Relaxed structures: P-31m InSiTe3(0001) on P63/mmc SrIn2P2(0001)

1 cell of InSiTe3(0001) on 3 of SrIn2P2(0001), with [2-1-10] along [1-100]; the film is strained by +0.5% and +0.5% in the plane and −0.2% along its normal. The learned potential PET-MAD placed the film on the substrate, for up to three pairs of terminations. DFT then relaxed up to 6 Å on each side of the interface, with the rest of the substrate held and the rest of the film rigid, and the same atoms of each slab alone.

The interface (26 In, 18 P, 8 Si, 9 Sr and 24 Te atoms), relaxed in r2SCAN+rVV10:
85
Lattice="0 7.1145 0 -6.1614 -3.5573 0 0 0 64.8" pbc="T T F"
In -4.108 -2.37 6.532
In -2.054 1.188 6.532
In 0 4.745 6.532
P -2.054 -1.183 7.744
P -4.108 2.374 7.744
P 0 2.374 7.744
Sr -4.107 0.002 9.671
Sr 0 0.002 9.671
Sr -2.054 3.559 9.671
P -4.108 -2.372 11.654
P -2.054 1.186 11.654
P 0 4.743 11.654
In -2.054 -1.186 12.788
In -4.108 2.371 12.788
In 0 2.372 12.788
In -2.054 -1.186 15.567
In -4.108 2.371 15.567
In 0 2.372 15.567
P -4.108 -2.372 16.702
P -2.054 1.186 16.702
P 0 4.743 16.702
Sr -4.108 0 18.648
Sr 0 0 18.648
Sr -2.054 3.557 18.648
P -2.054 -1.186 20.594
P -4.108 2.371 20.594
P 0 2.372 20.594
In -4.108 -2.372 21.728
In -2.054 1.186 21.728
In 0 4.743 21.728
In -4.108 -2.372 24.507
In -2.054 1.186 24.507
In 0 4.743 24.507
P -2.054 -1.186 25.642
P -4.108 2.371 25.642
P 0 2.372 25.642
Sr -4.107 0.005 27.576
Sr -2.05 3.555 27.578
Sr -0.005 7.111 27.576
P -4.108 -2.372 29.522
P -6.161 1.185 29.547
P -2.053 1.185 29.547
In -6.144 -1.196 30.691
In -2.072 -1.196 30.698
In -4.108 2.391 30.698
Te -4.119 -0.003 33.011
Te -0.011 -0.007 33.009
Te -2.058 3.548 33.018
Si -4.114 4.736 33.869
In -2.058 1.176 35.043
In -0.008 4.733 35.044
Si -4.115 4.734 36.171
Te -4.115 2.338 36.914
Te -0.028 2.374 36.914
Te -2.041 5.932 36.917
Te -4.12 0.022 40.296
Te -2.032 3.532 40.294
Te -0.039 7.088 40.295
Si -4.117 4.732 41.03
In -2.064 1.173 42.184
In -0.008 4.733 42.188
Si -4.119 4.735 43.343
Te -2.038 -1.174 44.079
Te -4.112 2.332 44.078
Te -0.039 2.383 44.078
Te -4.12 0.022 47.489
Te -2.032 3.532 47.487
Te -0.039 7.088 47.488
Si -4.117 4.732 48.223
In -2.064 1.173 49.377
In -0.008 4.733 49.381
Si -4.119 4.735 50.535
Te -2.038 -1.174 51.272
Te -4.112 2.332 51.271
Te -0.039 2.383 51.271
Te -4.12 0.022 54.682
Te -2.032 3.532 54.68
Te -0.039 7.088 54.681
Si -4.117 4.731 55.413
In -2.061 1.171 56.559
In -0.006 4.733 56.565
Si -4.12 4.728 57.713
Te -4.114 2.323 58.446
Te -0.043 2.374 58.444
Te -2.037 5.932 58.443

The strained slab of P-31m InSiTe3(0001) alone (8 In, 8 Si and 24 Te atoms), relaxed in r2SCAN+rVV10:
40
Lattice="0 7.1145 0 -6.1614 -3.5573 0 0 0 38.4" pbc="T T F"
Te -4.12 0.017 6.556
Te -2.04 3.529 6.555
Te -0.041 7.084 6.558
Si -4.12 4.728 7.292
In -2.066 1.173 8.434
In -0.012 4.727 8.434
Si -4.12 4.728 9.601
Te -4.12 2.319 10.323
Te -0.044 2.375 10.323
Te -2.032 5.933 10.32
Te -4.117 0.018 13.659
Te -2.029 3.529 13.656
Te -0.037 7.084 13.657
Si -4.115 4.728 14.393
In -2.062 1.169 15.547
In -0.005 4.729 15.551
Si -4.116 4.731 16.705
Te -4.11 2.328 17.441
Te -0.036 2.379 17.441
Te -2.035 5.936 17.441
Te -2.029 3.529 20.849
Te -4.117 0.018 20.852
Te -0.037 7.084 20.85
Si -4.115 4.728 21.586
In -2.062 1.169 22.74
In -0.005 4.729 22.744
Si -4.116 4.731 23.898
Te -4.11 2.328 24.634
Te -0.036 2.379 24.634
Te -2.035 5.936 24.634
Te -4.117 0.018 28.044
Te -2.029 3.529 28.042
Te -0.037 7.084 28.043
Si -4.115 4.727 28.776
In -2.059 1.167 29.922
In -0.003 4.729 29.927
Si -4.118 4.724 31.076
Te -4.111 2.319 31.808
Te -0.041 2.37 31.806
Te -2.035 5.928 31.806
